Relaxed crystal structures

Ca3NbO6 (R-3), relaxed in r2SCAN:
{"group": "R-3", "cell": {"a": 9.479, "c": 11.047}, "sites": [["Ca", "18f", 0.0399, 0.2688, 0.2055], ["Nb", "3a", 0, 0, 0], ["Nb", "3b", 0, 0, 0.5], ["O", "18f", 0.026, 0.1791, 0.8918], ["O", "18f", 0.0282, 0.1907, 0.4038]]}

Fe7Al12 (P-1), relaxed in PBEsol:
{"group": "P-1", "cell": {"a": 4.757, "b": 6.331, "c": 8.672, "alpha": 88.51, "beta": 73.49, "gamma": 83.19}, "sites": [["Fe", "1a", 0, 0, 0], ["Fe", "2i", 0.1068, 0.3516, 0.1202], ["Fe", "2i", 0.2583, 0.526, 0.5897], ["Fe", "2i", 0.4389, 0.846, 0.4184], ["Al", "2i", 0.1183, 0.1893, 0.4817], ["Al", "2i", 0.1838, 0.2931, 0.8255], ["Al", "2i", 0.2505, 0.8764, 0.7096], ["Al", "2i", 0.2851, 0.5435, 0.3037], ["Al", "2i", 0.3416, 0.9908, 0.1662], ["Al", "2i", 0.3426, 0.6628, 0.9671]]}

SrIr2Si2 (I4/mmm), no spin, relaxed in r2SCAN:
{"group": "I4/mmm", "cell": {"a": 4.129, "c": 10.471}, "sites": [["Sr", "2a", 0, 0, 0], ["Ir", "4d", 0, 0.5, 0.25], ["Si", "4e", 0, 0, 0.3661]]}

CaIr2Si2 (I4/mmm), no spin, relaxed in r2SCAN:
{"group": "I4/mmm", "cell": {"a": 4.087, "c": 9.98}, "sites": [["Ca", "2a", 0, 0, 0], ["Ir", "4d", 0, 0.5, 0.25], ["Si", "4e", 0, 0, 0.3738]]}

MgTi4Co5 (P4/mmm), relaxed in r2SCAN:
{"group": "P4/mmm", "cell": {"a": 2.985, "c": 15.092}, "sites": [["Mg", "1a", 0, 0, 0], ["Ti", "2g", 0, 0, 0.1997], ["Ti", "2g", 0, 0, 0.4002], ["Co", "1d", 0.5, 0.5, 0.5], ["Co", "2h", 0.5, 0.5, 0.1152], ["Co", "2h", 0.5, 0.5, 0.3046]]}

MgTi4Co5 (R-3m), relaxed in r2SCAN:
{"group": "R-3m", "cell": {"a": 4.216, "c": 25.859}, "sites": [["Mg", "3a", 0, 0, 0], ["Ti", "6c", 0, 0, 0.2006], ["Ti", "6c", 0, 0, 0.3973], ["Co", "6c", 0, 0, 0.1028], ["Co", "6c", 0, 0, 0.2964], ["Co", "3b", 0, 0, 0.5]]}

MgTi4Co5 (R-3m), no spin, relaxed in r2SCAN:
{"group": "R-3m", "cell": {"a": 4.171, "c": 25.634}, "sites": [["Mg", "3a", 0, 0, 0], ["Ti", "6c", 0, 0, 0.2005], ["Ti", "6c", 0, 0, 0.3974], ["Co", "6c", 0, 0, 0.1032], ["Co", "6c", 0, 0, 0.2948], ["Co", "3b", 0, 0, 0.5]]}

MgTi4Fe3Co2 (R-3m), no spin, relaxed in r2SCAN:
{"group": "R-3m", "cell": {"a": 4.15, "c": 25.589}, "sites": [["Mg", "3a", 0, 0, 0], ["Ti", "6c", 0, 0, 0.1996], ["Ti", "6c", 0, 0, 0.3988], ["Fe", "6c", 0, 0, 0.1021], ["Co", "6c", 0, 0, 0.2971], ["Fe", "3b", 0, 0, 0.5]]}

MgTi4Co5 (R-3m), relaxed in PBEsol:
{"group": "R-3m", "cell": {"a": 4.161, "c": 25.487}, "sites": [["Mg", "3a", 0, 0, 0], ["Ti", "6c", 0, 0, 0.2005], ["Ti", "6c", 0, 0, 0.3975], ["Co", "6c", 0, 0, 0.1031], ["Co", "6c", 0, 0, 0.2956], ["Co", "3b", 0, 0, 0.5]]}

Fe5GaAl4 (P4/mmm), no spin, relaxed in r2SCAN:
{"group": "P4/mmm", "cell": {"a": 2.847, "c": 14.205}, "sites": [["Fe", "1a", 0, 0, 0], ["Fe", "2g", 0, 0, 0.1996], ["Fe", "2g", 0, 0, 0.4005], ["Ga", "1d", 0.5, 0.5, 0.5], ["Al", "2h", 0.5, 0.5, 0.0998], ["Al", "2h", 0.5, 0.5, 0.2991]]}
